Relaxed structures: I4/mmm KrF2(112) on P63/mmc MoSe2(0001)

3 cells of KrF2(112) on 8 of MoSe2(0001), with [1-10] along [1-100]; the film is strained by +2.5% and +1.0% in the plane and +1.2% along its normal. The learned potential PET-MAD placed the film on the substrate, for up to three pairs of terminations. DFT then relaxed up to 6 Å on each side of the interface, with the rest of the substrate held and the rest of the film rigid, and the same atoms of each slab alone.

The interface (54 F, 27 Kr, 32 Mo and 64 Se atoms), relaxed in r2SCAN+rVV10:
177
Lattice="0 5.733 0 -13.2399 0 0 0 0 60.48" pbc="T T F"
Se -11.58 0.955 7.466
Se -8.27 0.955 7.466
Se -4.96 0.955 7.466
Se -1.65 0.955 7.466
Se -13.235 3.822 7.466
Se -9.925 3.822 7.466
Se -6.615 3.822 7.466
Se -3.305 3.822 7.466
Mo -13.237 1.91 9.12
Mo -9.927 1.91 9.12
Mo -6.617 1.91 9.12
Mo -3.307 1.91 9.12
Mo -11.582 4.777 9.12
Mo -8.272 4.777 9.12
Mo -4.962 4.777 9.12
Mo -1.652 4.777 9.12
Se -11.582 0.954 10.769
Se -8.272 0.954 10.769
Se -4.962 0.954 10.769
Se -1.653 0.954 10.769
Se -13.237 3.821 10.769
Se -9.928 3.821 10.769
Se -6.617 3.821 10.769
Se -3.307 3.821 10.769
Se -9.93 1.911 14.054
Se -6.62 1.911 14.054
Se -3.31 1.911 14.054
Se 0 1.911 14.054
Se -11.585 4.777 14.054
Se -8.275 4.777 14.054
Se -4.965 4.777 14.054
Se -1.655 4.777 14.054
Mo -11.585 0.956 15.713
Mo -8.275 0.956 15.713
Mo -4.965 0.956 15.713
Mo -1.655 0.956 15.713
Mo -9.93 3.822 15.713
Mo -6.62 3.822 15.713
Mo -3.31 3.822 15.713
Mo 0 3.822 15.713
Se -9.93 1.911 17.373
Se -6.62 1.911 17.373
Se -3.31 1.911 17.373
Se 0 1.911 17.373
Se -11.585 4.777 17.373
Se -8.275 4.777 17.373
Se -4.965 4.777 17.373
Se -1.655 4.777 17.373
Se -11.585 0.956 20.617
Se -8.275 0.956 20.617
Se -4.965 0.956 20.617
Se -1.655 0.956 20.617
Se -9.93 3.822 20.617
Se -6.62 3.822 20.617
Se -3.31 3.822 20.617
Se 0 3.822 20.617
Mo -9.93 1.911 22.276
Mo -6.62 1.911 22.276
Mo -3.31 1.911 22.276
Mo 0 1.911 22.276
Mo -11.585 4.777 22.276
Mo -8.275 4.777 22.276
Mo -4.965 4.777 22.276
Mo -1.655 4.777 22.276
Se -11.585 0.956 23.936
Se -8.275 0.956 23.936
Se -4.965 0.956 23.936
Se -1.655 0.956 23.936
Se -9.93 3.822 23.936
Se -6.62 3.822 23.936
Se -3.31 3.822 23.936
Se 0 3.822 23.936
Se -9.944 1.915 27.171
Se -6.64 1.906 27.161
Se -3.323 1.904 27.161
Se -0.014 1.91 27.171
Se -11.597 4.782 27.174
Se -8.293 4.774 27.168
Se -4.982 4.764 27.162
Se -1.668 4.771 27.168
Mo -4.978 0.944 28.81
Mo -1.673 0.95 28.818
Mo -11.6 0.962 28.829
Mo -8.29 0.953 28.822
Mo -9.946 3.824 28.832
Mo -6.636 3.815 28.823
Mo -3.324 3.813 28.823
Mo -0.015 3.822 28.827
Se -9.939 1.914 30.487
Se -6.625 1.898 30.467
Se -3.331 1.896 30.466
Se -0.027 1.906 30.474
Se -11.6 4.789 30.483
Se -8.287 4.781 30.482
Se -4.982 4.77 30.478
Se -1.672 4.772 30.474
F -11.545 2.871 32.929
F -2.788 3.675 32.941
F -7.219 3.231 33.002
Kr -13.023 3.08 34.133
Kr -8.699 3.209 34.208
Kr -4.239 3.363 34.157
F -9.823 0.324 34.8
F -0.93 0.336 34.791
F -5.394 0.363 34.754
F -10.164 3.196 35.439
F -5.673 3.155 35.418
F -1.245 3.232 35.359
Kr -2.375 0.338 36.041
Kr -6.805 0.356 36.045
Kr -11.248 0.313 36.081
F -12.116 3.181 37.082
F -7.695 3.182 37.099
F -3.266 3.202 37.101
F -12.681 0.305 37.331
F -8.243 0.329 37.294
F -3.826 0.337 37.266
Kr -9.126 3.18 38.346
Kr -4.707 3.183 38.347
Kr -0.301 3.188 38.341
F -10.343 0.318 39.077
F -5.93 0.318 39.077
F -1.516 0.318 39.077
F -10.542 3.178 39.604
F -6.129 3.178 39.604
F -1.715 3.178 39.604
Kr -11.695 0.316 40.417
Kr -7.282 0.316 40.417
Kr -2.868 0.316 40.417
F -12.841 3.184 41.237
F -8.427 3.184 41.237
F -4.014 3.184 41.237
F -13.039 0.311 41.765
F -8.626 0.311 41.765
F -4.213 0.311 41.765
Kr -9.779 3.182 42.577
Kr -5.366 3.182 42.577
Kr -0.952 3.182 42.577
F -10.925 0.318 43.398
F -6.511 0.318 43.398
F -2.098 0.318 43.398
F -11.124 3.178 43.925
F -6.71 3.178 43.925
F -2.297 3.178 43.925
Kr -12.277 0.316 44.738
Kr -7.863 0.316 44.738
Kr -3.45 0.316 44.738
F -9.009 3.184 45.559
F -4.596 3.184 45.559
F -0.182 3.184 45.559
F -9.208 0.311 46.086
F -4.794 0.311 46.086
F -0.381 0.311 46.086
Kr -10.296 3.181 46.961
Kr -5.882 3.181 46.961
Kr -1.469 3.181 46.961
F -11.333 0.312 47.916
F -6.92 0.312 47.916
F -2.507 0.312 47.916
F -11.588 3.175 48.365
F -7.175 3.175 48.365
F -2.761 3.175 48.365
Kr -12.736 0.314 49.204
Kr -8.323 0.314 49.204
Kr -3.909 0.314 49.204
F -9.164 3.192 50.252
F -4.75 3.192 50.252
F -0.337 3.192 50.252
F -9.721 0.311 50.519
F -5.307 0.311 50.519
F -0.894 0.311 50.519
Kr -10.576 3.169 51.542
Kr -6.162 3.169 51.542
Kr -1.749 3.169 51.542
F -11.969 3.134 52.821
F -7.556 3.134 52.821
F -3.143 3.134 52.821

The strained slab of I4/mmm KrF2(112) alone (54 F and 27 Kr atoms), relaxed in r2SCAN+rVV10:
81
Lattice="0 5.733 0 -13.2399 0 0 0 0 33.6" pbc="T T F"
F -11.849 3.199 6.802
F -7.44 3.225 6.803
F -3.025 3.207 6.802
Kr -8.846 3.213 8.066
Kr -4.429 3.2 8.067
Kr -0.014 3.189 8.065
F -9.724 0.337 9.039
F -5.318 0.327 9.031
F -0.896 0.319 9.033
F -10.259 3.207 9.353
F -5.839 3.193 9.358
F -1.427 3.186 9.352
Kr -11.151 0.325 10.294
Kr -6.744 0.316 10.288
Kr -2.324 0.31 10.291
F -12.157 3.175 11.169
F -7.748 3.169 11.167
F -3.344 3.165 11.156
F -12.588 0.308 11.543
F -8.18 0.303 11.539
F -3.763 0.299 11.536
Kr -9.108 3.141 12.493
Kr -4.696 3.143 12.489
Kr -0.279 3.146 12.493
F -10.257 0.254 13.305
F -5.844 0.254 13.305
F -1.431 0.254 13.305
F -10.456 3.114 13.832
F -6.043 3.114 13.832
F -1.629 3.114 13.832
Kr -11.609 0.252 14.645
Kr -7.196 0.252 14.645
Kr -2.782 0.252 14.645
F -12.755 3.12 15.466
F -8.341 3.12 15.466
F -3.928 3.12 15.466
F -12.953 0.248 15.993
F -8.54 0.248 15.993
F -4.127 0.248 15.993
Kr -9.693 3.119 16.805
Kr -5.28 3.119 16.805
Kr -0.867 3.119 16.805
F -10.839 0.254 17.626
F -6.426 0.254 17.626
F -2.012 0.254 17.626
F -11.038 3.114 18.153
F -6.624 3.114 18.153
F -2.211 3.114 18.153
Kr -12.191 0.252 18.966
Kr -7.777 0.252 18.966
Kr -3.364 0.252 18.966
F -8.923 3.12 19.787
F -4.51 3.12 19.787
F -0.096 3.12 19.787
F -9.122 0.248 20.314
F -4.709 0.248 20.314
F -0.295 0.248 20.314
Kr -10.21 3.118 21.189
Kr -5.797 3.118 21.189
Kr -1.383 3.118 21.189
F -11.247 0.248 22.144
F -6.834 0.248 22.144
F -2.421 0.248 22.144
F -11.502 3.111 22.593
F -7.089 3.111 22.593
F -2.676 3.111 22.593
Kr -12.65 0.25 23.432
Kr -8.237 0.25 23.432
Kr -3.824 0.25 23.432
F -9.078 3.129 24.48
F -4.665 3.129 24.48
F -0.251 3.129 24.48
F -9.635 0.247 24.747
F -5.221 0.247 24.747
F -0.808 0.247 24.747
Kr -10.49 3.105 25.77
Kr -6.076 3.105 25.77
Kr -1.663 3.105 25.77
F -11.884 3.07 27.049
F -7.47 3.07 27.049
F -3.057 3.07 27.049
